Relaxed structures from a DFT study of these cases:
- H2O adsorbed on a full inhibitor layer of benzenethiol (bound by PhSH + OH* → C6H5S* + H2O; 4.2 per nm²) on amorphous HfO2 with 6.7 OH per nm²
- the reaction C6H5S* + H2O → PhSH + OH* at a full inhibitor layer of benzenethiol (bound by PhSH + OH* → C6H5S* + H2O; 4.2 per nm²) on amorphous HfO2 with 6.7 OH per nm²

They can include metastable forms and reference structures, such as a clean host or a free molecule. Learned potentials proposed many of the starting structures, and made any amorphous part.

A slab (C30H34Hf28O58S5), relaxed in r2SCAN+rVV10 with the first 49 atoms held:
155
Lattice="11.0452 0 0 -0.3012 10.8186 0 0 0 32.5" pbc="T T F"
H 3.936 6.808 6
O 4.147 7.473 6.655
H 0.503 1.544 7.021
H 2.618 3.776 7.005
O 1.034 0.885 7.479
O 1.971 3.436 7.627
H 6.892 8.544 7.691
O 1.544 9.102 7.869
O 9.528 8.735 8.066
Hf 3.057 7.979 8.209
H 4.377 10.627 8.22
O 2.018 6.307 8.3
O 4.565 9.685 8.312
O 6.901 8.257 8.61
Hf -0.088 9.996 8.559
O 10.165 4.413 8.75
Hf 2.333 1.742 8.914
O 4.261 1.958 8.916
Hf 1.026 4.792 8.981
H 6.879 6.044 8.958
O 9.872 0.572 9.287
O 6.962 5.309 9.578
O 7.571 2.533 9.751
Hf 8.725 8.243 9.782
O 1.72 0.124 9.932
Hf 5.617 9.168 10.042
O 1.548 3.061 10.13
Hf 8.717 4.309 10.109
O 3.958 7.954 10.117
Hf 5.618 2.347 10.356
O 9.403 6.454 10.389
O 10.53 9.066 10.431
O 5.564 0.263 10.567
Hf 8.797 1.012 10.78
O 7.66 9.826 10.836
O 0.983 5.385 10.872
O 5.046 4.194 10.951
O 6.887 7.56 10.973
O 9.74 2.813 11.216
Hf 6.206 5.764 11.69
O 1.466 8.172 11.661
Hf 0.733 10.249 11.7
Hf -0.152 6.857 11.828
Hf 0.517 3.438 11.92
O 7.726 4.499 11.956
O 4.279 2.079 12.061
O 6.846 1.814 12.203
Hf 3.387 7.977 12.179
O 5.192 9.052 12.168
O 9.994 0.198 12.247
O 1.024 1.513 12.356
O 4.173 6.142 12.357
O 10.285 5.045 12.6
O 2.81 10.205 12.585
Hf 5.13 0.299 12.681
Hf 4.004 3.95 12.754
O 9.402 8.122 12.801
Hf 7.371 8.683 12.751
O 2.043 4.14 13.194
O 6.812 6.858 13.435
O 5.771 4.354 13.547
O 6.672 10.436 13.514
Hf 7.433 3.164 13.58
O 0.443 9.93 13.722
O 0.392 6.865 13.927
Hf 10.795 1.093 13.989
O -0.034 3.169 14.221
O 2.937 8.105 14.245
O 8.859 1.79 14.264
O 3.837 2.876 14.596
Hf 10.26 5.149 14.591
O 4.432 0.148 14.652
Hf 10.131 8.622 14.749
O 8.285 4.736 14.812
H 5.559 5.193 14.797
Hf 2.218 10.11 14.77
O 7.885 8.712 14.921
O 6.491 1.88 14.983
Hf 7.895 0.209 15.132
O 1.574 1.253 15.077
Hf 1.9 3.389 15.131
O 9.591 10.546 15.339
Hf 7.516 6.646 15.352
Hf 1.857 6.877 15.437
O 3.169 5.278 15.501
O 9.533 6.843 15.63
O 5.709 5.688 15.666
O 0.744 5.014 15.882
O 0.881 8.665 15.857
Hf 4.727 1.742 15.95
H 8.621 2.235 16.732
O 3.074 3.129 16.97
O 5.577 3.285 17.14
Hf 4.367 5.013 17.105
H 6.536 3.371 17.248
S 3.094 10.712 17.224
S 6.499 10.756 17.391
S 3.305 7.298 17.516
H 0.155 10.807 17.455
C 8.333 2.25 17.781
H 2.794 2.8 17.842
S 6.918 6.304 17.834
H 8.948 8.373 18.016
H 9.422 4.059 18.118
C 0.901 0.493 18.305
C 7.514 1.257 18.333
C 2.291 0.594 18.41
H 1.447 4.867 18.375
C 8.791 3.301 18.567
H 0.924 8.133 18.988
C 8.61 8.127 19.018
C 3.071 8.046 19.095
H 10.072 0.946 19.231
C 7.643 7.136 19.202
C 0.103 1.028 19.309
H 10.353 5.566 19.335
C 1.396 5.105 19.432
H 5.189 8.118 19.432
C 2.861 1.238 19.513
H 3.94 1.307 19.596
S 4.137 4.623 19.619
C 1.804 8.353 19.58
C 7.19 1.324 19.69
C 4.212 8.339 19.839
C 8.449 3.373 19.912
C 0.176 5.48 19.978
H 9.872 9.574 19.954
H 6.564 0.551 20.122
C 9.124 8.807 20.112
C 2.548 5.068 20.227
C 0.668 1.672 20.405
C 2.049 1.777 20.502
C 7.655 2.378 20.467
H 8.803 4.195 20.519
C 7.209 6.827 20.496
H 6.449 6.065 20.632
C 1.686 8.932 20.837
C 4.078 8.919 21.093
H 0.032 2.106 21.167
H 0.701 9.161 21.223
H 2.503 2.293 21.338
C 0.063 5.775 21.331
C 8.677 8.519 21.397
H 7.381 2.424 21.514
C 2.427 5.372 21.589
C 7.722 7.526 21.582
C 2.815 9.211 21.596
H 10.154 6.076 21.745
H 4.968 9.135 21.672
C 1.197 5.709 22.134
H 3.315 5.354 22.21
H 9.076 9.061 22.246
H 7.367 7.289 22.579
H 2.709 9.665 22.575
H 1.13 5.946 23.19

A slab (C30H36Hf28O59S5), relaxed in r2SCAN+rVV10 with the first 49 atoms held:
158
Lattice="11.0452 0 0 -0.3012 10.8186 0 0 0 32.5" pbc="T T F"
H 3.936 6.808 6
O 4.147 7.473 6.655
H 0.503 1.544 7.021
H 2.618 3.776 7.005
O 1.034 0.885 7.479
O 1.971 3.436 7.627
H 6.892 8.544 7.691
O 1.544 9.102 7.869
O 9.528 8.735 8.066
Hf 3.057 7.979 8.209
H 4.377 10.627 8.22
O 2.018 6.307 8.3
O 4.565 9.685 8.312
O 6.901 8.257 8.61
Hf -0.088 9.996 8.559
O 10.165 4.413 8.75
Hf 2.333 1.742 8.914
O 4.261 1.958 8.916
Hf 1.026 4.792 8.981
H 6.879 6.044 8.958
O 9.872 0.572 9.287
O 6.962 5.309 9.578
O 7.571 2.533 9.751
Hf 8.725 8.243 9.782
O 1.72 0.124 9.932
Hf 5.617 9.168 10.042
O 1.548 3.061 10.13
Hf 8.717 4.309 10.109
O 3.958 7.954 10.117
Hf 5.618 2.347 10.356
O 9.403 6.454 10.389
O 10.53 9.066 10.431
O 5.564 0.263 10.567
Hf 8.797 1.012 10.78
O 7.66 9.826 10.836
O 0.983 5.385 10.872
O 5.046 4.194 10.951
O 6.887 7.56 10.973
O 9.74 2.813 11.216
Hf 6.206 5.764 11.69
O 1.466 8.172 11.661
Hf 0.733 10.249 11.7
Hf -0.152 6.857 11.828
Hf 0.517 3.438 11.92
O 7.726 4.499 11.956
O 4.279 2.079 12.061
O 6.846 1.814 12.203
Hf 3.387 7.977 12.179
O 5.192 9.052 12.168
O 9.991 0.199 12.252
O 1.026 1.517 12.356
O 4.169 6.143 12.36
O 10.287 5.048 12.609
O 2.805 10.187 12.59
Hf 5.148 0.302 12.679
Hf 7.388 8.696 12.742
Hf 4.001 3.946 12.752
O 9.414 8.116 12.765
O 2.042 4.147 13.203
O 6.789 6.88 13.447
O 5.771 4.346 13.53
O 6.672 10.443 13.504
Hf 7.439 3.164 13.594
O 0.443 9.933 13.717
O 0.384 6.879 13.939
Hf 10.798 1.098 13.996
O -0.038 3.173 14.236
O 8.859 1.781 14.263
O 3.01 8.086 14.289
O 4.427 0.141 14.635
O 3.841 2.898 14.615
Hf 10.209 5.162 14.6
Hf 10.125 8.621 14.728
O 8.252 4.741 14.803
O 7.981 8.777 14.85
Hf 2.209 10.121 14.767
H 5.623 4.993 14.851
O 6.486 1.875 14.991
Hf 7.919 0.184 15.131
O 1.592 1.254 15.076
Hf 1.891 3.406 15.139
H 4.832 8.066 15.068
Hf 7.405 6.713 15.386
O 9.63 10.569 15.36
Hf 1.832 6.866 15.45
O 3.164 5.284 15.559
O 9.455 6.86 15.608
O 5.772 5.45 15.745
O 5.58 8.189 15.689
Hf 4.724 1.718 15.941
O 0.718 5.034 15.88
O 0.898 8.663 15.852
H 5.155 8.074 16.56
H 8.659 2.219 16.788
O 3.04 3.099 16.985
Hf 4.367 4.921 17.161
S 3.127 10.652 17.212
O 5.534 3.155 17.256
H 6.492 3.254 17.364
H 0.191 10.694 17.449
S 6.555 10.724 17.401
S 3.208 7.172 17.622
C 8.364 2.222 17.835
H 2.765 2.739 17.847
S 6.922 6.197 17.904
H 8.943 8.27 18.093
H 9.442 4.032 18.207
C 0.929 0.387 18.3
C 2.316 0.51 18.407
C 7.548 1.216 18.368
H 1.413 4.785 18.508
C 8.813 3.262 18.641
C 8.594 8.035 19.094
H 0.893 8.071 19.132
H 10.09 0.818 19.218
C 3.043 7.991 19.176
C 0.12 0.914 19.299
C 7.613 7.056 19.276
C 2.876 1.167 19.507
H 10.349 5.503 19.527
H 5.171 8.059 19.456
H 3.954 1.26 19.589
C 1.393 5.037 19.563
C 7.208 1.265 19.722
S 4.136 4.533 19.677
C 1.79 8.31 19.69
C 4.205 8.3 19.878
C 8.46 3.314 19.983
H 9.874 9.466 20.032
H 6.579 0.486 20.137
C 0.193 5.423 20.142
C 9.115 8.709 20.188
C 2.569 5.005 20.322
C 0.674 1.569 20.395
C 2.053 1.697 20.493
C 7.662 2.309 20.518
H 8.804 4.129 20.606
C 7.173 6.754 20.569
H 6.406 6 20.705
C 1.709 8.919 20.935
C 4.107 8.912 21.12
H 0.03 1.996 21.155
H 2.497 2.225 21.328
H 0.735 9.158 21.345
C 0.123 5.734 21.495
C 8.663 8.426 21.473
H 7.376 2.344 21.562
C 2.492 5.327 21.683
C 7.694 7.446 21.656
H 5.015 9.14 21.668
C 2.86 9.218 21.652
H 10.227 6.038 21.936
H 3.399 5.311 22.276
C 1.281 5.674 22.263
H 9.069 8.961 22.323
H 2.784 9.696 22.622
H 7.335 7.213 22.653
H 1.248 5.923 23.318

A slab (C30H36Hf28O59S5), relaxed in r2SCAN+rVV10 with the first 49 atoms held:
158
Lattice="11.0452 0 0 -0.3012 10.8186 0 0 0 32.5" pbc="T T F"
H 3.936 6.808 6
O 4.147 7.473 6.655
H 0.503 1.544 7.021
H 2.618 3.776 7.005
O 1.034 0.885 7.479
O 1.971 3.436 7.627
H 6.892 8.544 7.691
O 1.544 9.102 7.869
O 9.528 8.735 8.066
Hf 3.057 7.979 8.209
H 4.377 10.627 8.22
O 2.018 6.307 8.3
O 4.565 9.685 8.312
O 6.901 8.257 8.61
Hf -0.088 9.996 8.559
O 10.165 4.413 8.75
Hf 2.333 1.742 8.914
O 4.261 1.958 8.916
Hf 1.026 4.792 8.981
H 6.879 6.044 8.958
O 9.872 0.572 9.287
O 6.962 5.309 9.578
O 7.571 2.533 9.751
Hf 8.725 8.243 9.782
O 1.72 0.124 9.932
Hf 5.617 9.168 10.042
O 1.548 3.061 10.13
Hf 8.717 4.309 10.109
O 3.958 7.954 10.117
Hf 5.618 2.347 10.356
O 9.403 6.454 10.389
O 10.53 9.066 10.431
O 5.564 0.263 10.567
Hf 8.797 1.012 10.78
O 7.66 9.826 10.836
O 0.983 5.385 10.872
O 5.046 4.194 10.951
O 6.887 7.56 10.973
O 9.74 2.813 11.216
Hf 6.206 5.764 11.69
O 1.466 8.172 11.661
Hf 0.733 10.249 11.7
Hf -0.152 6.857 11.828
Hf 0.517 3.438 11.92
O 7.726 4.499 11.956
O 4.279 2.079 12.061
O 6.846 1.814 12.203
Hf 3.387 7.977 12.179
O 5.192 9.052 12.168
O 9.998 0.201 12.252
O 1.033 1.516 12.355
O 4.169 6.141 12.353
O 10.283 5.045 12.606
O 2.808 10.192 12.588
Hf 5.152 0.302 12.674
Hf 3.998 3.947 12.747
O 9.407 8.119 12.77
Hf 7.379 8.687 12.75
O 2.041 4.149 13.202
O 5.766 4.355 13.525
O 6.799 6.872 13.461
O 6.681 10.447 13.501
Hf 7.433 3.177 13.587
O 0.445 9.928 13.721
O 0.367 6.873 13.938
Hf 10.813 1.1 13.995
O -0.035 3.172 14.226
O 8.868 1.795 14.25
O 2.934 8.082 14.258
O 4.438 0.131 14.634
O 3.844 2.902 14.612
Hf 10.201 5.156 14.599
Hf 10.12 8.622 14.73
O 8.246 4.729 14.814
H 5.577 5.059 14.824
Hf 2.221 10.091 14.753
O 7.971 8.783 14.868
O 6.485 1.879 14.969
Hf 7.93 0.218 15.107
O 1.596 1.254 15.077
Hf 1.889 3.404 15.137
Hf 7.409 6.71 15.408
Hf 1.82 6.862 15.436
O 9.629 10.576 15.358
O 3.14 5.263 15.57
O 9.454 6.858 15.61
O 5.721 5.514 15.717
Hf 4.722 1.71 15.927
O 0.703 5.023 15.881
O 0.881 8.647 15.867
O 5.81 8.193 16.083
H 4.976 7.829 16.461
H 8.636 2.315 16.837
H 6.135 8.797 16.778
O 3.053 3.07 16.984
Hf 4.369 4.887 17.149
O 5.555 3.141 17.236
S 3.148 10.623 17.191
S 6.83 0.027 17.394
H 6.507 3.254 17.375
H 0.225 10.683 17.511
S 3.245 7.15 17.601
H 2.781 2.706 17.845
C 8.44 2.237 17.905
S 7.055 5.913 17.917
H 8.969 8.086 18.024
H 9.591 3.984 18.337
C 0.989 0.365 18.354
C 2.379 0.477 18.422
C 7.644 1.211 18.424
H 1.416 4.805 18.533
C 8.976 3.196 18.754
C 8.613 7.891 19.031
H 0.974 8.111 19.101
C 3.118 7.967 19.158
H 10.183 0.801 19.333
C 7.685 6.866 19.254
C 0.216 0.888 19.383
C 2.977 1.125 19.508
H 5.247 7.942 19.462
H 4.058 1.211 19.557
C 1.414 5.056 19.589
H 10.376 5.559 19.585
S 4.154 4.523 19.667
C 1.873 8.316 19.669
C 7.406 1.148 19.798
C 4.285 8.225 19.871
H 9.815 9.43 19.903
C 8.727 3.144 20.12
C 9.091 8.646 20.093
H 6.792 0.348 20.195
C 0.229 5.462 20.186
C 2.6 5.003 20.332
C 0.807 1.532 20.466
C 2.188 1.652 20.522
C 7.946 2.116 20.634
C 7.259 6.605 20.561
H 6.534 5.818 20.733
H 9.146 3.895 20.776
C 1.8 8.912 20.921
C 4.198 8.827 21.119
H 0.19 1.956 21.248
H 2.662 2.173 21.346
H 0.831 9.177 21.325
C 8.647 8.402 21.388
C 0.183 5.773 21.54
C 7.733 7.378 21.614
C 2.957 9.167 21.647
H 7.746 2.067 21.699
C 2.546 5.323 21.695
H 5.107 9.017 21.678
H 10.298 6.093 21.992
H 9.02 8.999 22.213
H 3.461 5.291 22.276
C 1.349 5.69 22.292
H 7.383 7.174 22.62
H 2.891 9.636 22.622
H 1.335 5.936 23.348

A slab (C30H34Hf28O58S5), relaxed in r2SCAN+rVV10 with the first 49 atoms held:
155
Lattice="11.0452 0 0 -0.3012 10.8186 0 0 0 32.5" pbc="T T F"
H 3.936 6.808 6
O 4.147 7.473 6.655
H 0.503 1.544 7.021
H 2.618 3.776 7.005
O 1.034 0.885 7.479
O 1.971 3.436 7.627
H 6.892 8.544 7.691
O 1.544 9.102 7.869
O 9.528 8.735 8.066
Hf 3.057 7.979 8.209
H 4.377 10.627 8.22
O 2.018 6.307 8.3
O 4.565 9.685 8.312
O 6.901 8.257 8.61
Hf -0.088 9.996 8.559
O 10.165 4.413 8.75
Hf 2.333 1.742 8.914
O 4.261 1.958 8.916
Hf 1.026 4.792 8.981
H 6.879 6.044 8.958
O 9.872 0.572 9.287
O 6.962 5.309 9.578
O 7.571 2.533 9.751
Hf 8.725 8.243 9.782
O 1.72 0.124 9.932
Hf 5.617 9.168 10.042
O 1.548 3.061 10.13
Hf 8.717 4.309 10.109
O 3.958 7.954 10.117
Hf 5.618 2.347 10.356
O 9.403 6.454 10.389
O 10.53 9.066 10.431
O 5.564 0.263 10.567
Hf 8.797 1.012 10.78
O 7.66 9.826 10.836
O 0.983 5.385 10.872
O 5.046 4.194 10.951
O 6.887 7.56 10.973
O 9.74 2.813 11.216
Hf 6.206 5.764 11.69
O 1.466 8.172 11.661
Hf 0.733 10.249 11.7
Hf -0.152 6.857 11.828
Hf 0.517 3.438 11.92
O 7.726 4.499 11.956
O 4.279 2.079 12.061
O 6.846 1.814 12.203
Hf 3.387 7.977 12.179
O 5.192 9.052 12.168
O 9.994 0.199 12.247
O 1.025 1.513 12.355
O 4.172 6.142 12.356
O 10.284 5.045 12.6
O 2.81 10.204 12.585
Hf 5.133 0.3 12.682
Hf 4.004 3.949 12.754
O 9.402 8.122 12.8
Hf 7.372 8.683 12.751
O 2.042 4.141 13.194
O 6.813 6.858 13.433
O 5.771 4.355 13.546
O 6.673 10.436 13.514
Hf 7.432 3.165 13.581
O 0.442 9.93 13.721
O 0.393 6.864 13.927
Hf 10.796 1.093 13.989
O -0.034 3.169 14.219
O 2.937 8.105 14.246
O 8.859 1.791 14.266
O 3.836 2.876 14.595
Hf 10.259 5.148 14.592
O 4.433 0.148 14.651
Hf 10.131 8.622 14.749
O 8.284 4.735 14.812
H 5.551 5.203 14.795
Hf 2.219 10.108 14.768
O 7.885 8.712 14.92
O 6.489 1.88 14.98
Hf 7.895 0.21 15.132
O 1.573 1.253 15.077
Hf 1.899 3.389 15.131
O 9.591 10.546 15.338
Hf 7.515 6.647 15.35
Hf 1.854 6.876 15.438
O 3.166 5.277 15.503
O 9.532 6.843 15.628
O 5.702 5.697 15.662
O 0.742 5.012 15.883
O 0.88 8.665 15.856
Hf 4.726 1.742 15.95
H 8.636 2.242 16.746
O 3.076 3.125 16.969
O 5.579 3.288 17.134
Hf 4.367 5.013 17.106
H 6.538 3.375 17.242
S 3.096 10.706 17.222
H 0.16 10.774 17.44
S 6.503 10.769 17.395
S 3.281 7.281 17.531
C 8.339 2.262 17.792
H 2.796 2.796 17.842
S 6.907 6.315 17.828
H 8.969 8.35 18.009
H 9.435 4.067 18.138
C 0.896 0.465 18.291
C 7.511 1.273 18.339
C 2.283 0.58 18.403
H 1.437 4.855 18.434
C 8.796 3.311 18.581
H 0.919 8.115 19.028
C 8.633 8.105 19.011
C 3.068 8.041 19.107
H 10.057 0.899 19.208
C 7.65 7.13 19.197
C 0.087 0.993 19.291
H 10.362 5.547 19.445
H 5.189 8.126 19.415
C 2.842 1.231 19.508
C 1.409 5.093 19.493
H 3.92 1.313 19.597
S 4.152 4.605 19.619
C 1.806 8.344 19.607
C 7.172 1.345 19.692
C 4.216 8.344 19.834
C 8.44 3.387 19.923
H 9.926 9.525 19.947
H 6.536 0.577 20.118
C 0.201 5.465 20.067
C 9.166 8.77 20.106
C 2.579 5.059 20.261
C 0.64 1.641 20.39
C 2.019 1.763 20.493
C 7.633 2.398 20.471
H 8.791 4.208 20.533
C 7.218 6.822 20.492
H 6.446 6.073 20.629
C 1.701 8.928 20.863
H -0.004 2.068 21.15
C 4.095 8.929 21.087
H 2.463 2.285 21.331
H 0.72 9.154 21.262
C 0.121 5.764 21.422
C 8.722 8.483 21.392
H 7.346 2.45 21.514
C 2.491 5.369 21.623
C 7.75 7.507 21.578
C 2.838 9.217 21.606
H 4.992 9.152 21.654
H 10.22 6.061 21.858
H 3.393 5.354 22.223
C 1.273 5.704 22.197
H 9.137 9.014 22.241
H 7.396 7.272 22.576
H 2.744 9.674 22.584
H 1.231 5.945 23.254

A slab (C24H30Hf28O59S4), relaxed in r2SCAN+rVV10 with the first 49 atoms held:
145
Lattice="11.0452 0 0 -0.3012 10.8186 0 0 0 32.5" pbc="T T F"
H 3.936 6.808 6
O 4.147 7.473 6.655
H 0.503 1.544 7.021
H 2.618 3.776 7.005
O 1.034 0.885 7.479
O 1.971 3.436 7.627
H 6.892 8.544 7.691
O 1.544 9.102 7.869
O 9.528 8.735 8.066
Hf 3.057 7.979 8.209
H 4.377 10.627 8.22
O 2.018 6.307 8.3
O 4.565 9.685 8.312
O 6.901 8.257 8.61
Hf -0.088 9.996 8.559
O 10.165 4.413 8.75
Hf 2.333 1.742 8.914
O 4.261 1.958 8.916
Hf 1.026 4.792 8.981
H 6.879 6.044 8.958
O 9.872 0.572 9.287
O 6.962 5.309 9.578
O 7.571 2.533 9.751
Hf 8.725 8.243 9.782
O 1.72 0.124 9.932
Hf 5.617 9.168 10.042
O 1.548 3.061 10.13
Hf 8.717 4.309 10.109
O 3.958 7.954 10.117
Hf 5.618 2.347 10.356
O 9.403 6.454 10.389
O 10.53 9.066 10.431
O 5.564 0.263 10.567
Hf 8.797 1.012 10.78
O 7.66 9.826 10.836
O 0.983 5.385 10.872
O 5.046 4.194 10.951
O 6.887 7.56 10.973
O 9.74 2.813 11.216
Hf 6.206 5.764 11.69
O 1.466 8.172 11.661
Hf 0.733 10.249 11.7
Hf -0.152 6.857 11.828
Hf 0.517 3.438 11.92
O 7.726 4.499 11.956
O 4.279 2.079 12.061
O 6.846 1.814 12.203
Hf 3.387 7.977 12.179
O 5.192 9.052 12.168
O 9.986 0.188 12.241
O 1.017 1.508 12.357
O 4.175 6.151 12.357
O 10.28 5.04 12.598
O 2.802 10.185 12.599
Hf 5.139 0.317 12.687
Hf 7.373 8.7 12.743
Hf 4.019 3.968 12.785
O 9.396 8.115 12.797
O 2.04 4.155 13.202
O 6.818 6.854 13.405
O 6.665 10.438 13.531
Hf 7.38 3.181 13.59
O 5.768 4.386 13.604
O 0.422 9.905 13.71
O 0.385 6.853 13.927
Hf 10.773 1.071 13.98
O -0.047 3.144 14.236
O 8.832 1.77 14.257
O 3.027 8.07 14.288
O 3.786 2.831 14.549
Hf 10.256 5.13 14.58
O 4.424 0.154 14.652
Hf 10.116 8.602 14.743
Hf 2.212 10.09 14.75
O 8.273 4.725 14.794
O 7.88 8.698 14.914
O 6.453 1.875 14.978
O 1.551 1.196 15.066
Hf 1.906 3.329 15.144
Hf 7.874 0.238 15.152
H 4.801 7.422 15.175
Hf 7.464 6.632 15.292
O 9.57 10.532 15.334
Hf 1.862 6.828 15.435
O 3.316 5.326 15.57
O 9.485 6.825 15.619
O 0.793 5.004 15.825
O 5.426 7.077 15.836
O 0.904 8.63 15.814
Hf 4.652 1.757 15.957
H 9.071 2.206 16.57
O 5.476 3.537 16.791
H 6.441 3.525 16.753
O 2.952 2.854 16.937
Hf 4.713 5.482 17.016
O 6.886 5.796 17.135
S 3.134 10.565 17.194
H 0.25 10.172 17.328
S 6.909 0.337 17.55
C 8.717 2.501 17.552
H 10.09 4.152 17.628
H 2.527 2.394 17.676
H 7.456 5.29 17.729
S 2.671 6.784 17.862
C 9.298 3.619 18.146
C 7.72 1.778 18.216
C 0.55 10.761 18.181
C 2.199 0.274 18.347
H 4.857 8.36 18.936
H 9.918 0.082 18.978
C 10.96 0.349 19.12
C 2.778 7.89 19.233
H 2.375 4.155 19.303
C 8.889 4.04 19.406
C 2.589 1.021 19.463
C 7.325 2.202 19.49
S 5.113 5.212 19.519
H 3.634 1.275 19.605
C 3.991 8.486 19.573
H 0.72 7.592 19.763
H 9.335 4.915 19.863
H 6.545 1.659 20.01
C 1.655 8.064 20.037
C 7.901 3.32 20.074
C 0.304 1.087 20.233
C 2.496 4.636 20.266
C 1.642 1.418 20.401
C 3.722 5.22 20.597
C 4.079 9.229 20.74
H 0.492 4.213 20.879
H 10.612 1.401 20.964
H 7.555 3.646 21.046
H 5.026 9.686 21.007
C 1.433 4.675 21.159
C 1.753 8.817 21.199
H 1.96 1.99 21.262
C 2.966 9.389 21.559
H 0.88 8.947 21.826
C 3.862 5.814 21.857
H 4.808 6.274 22.118
C 1.577 5.275 22.404
H 3.042 9.97 22.47
C 2.801 5.838 22.75
H 0.746 5.302 23.1
H 2.929 6.313 23.716
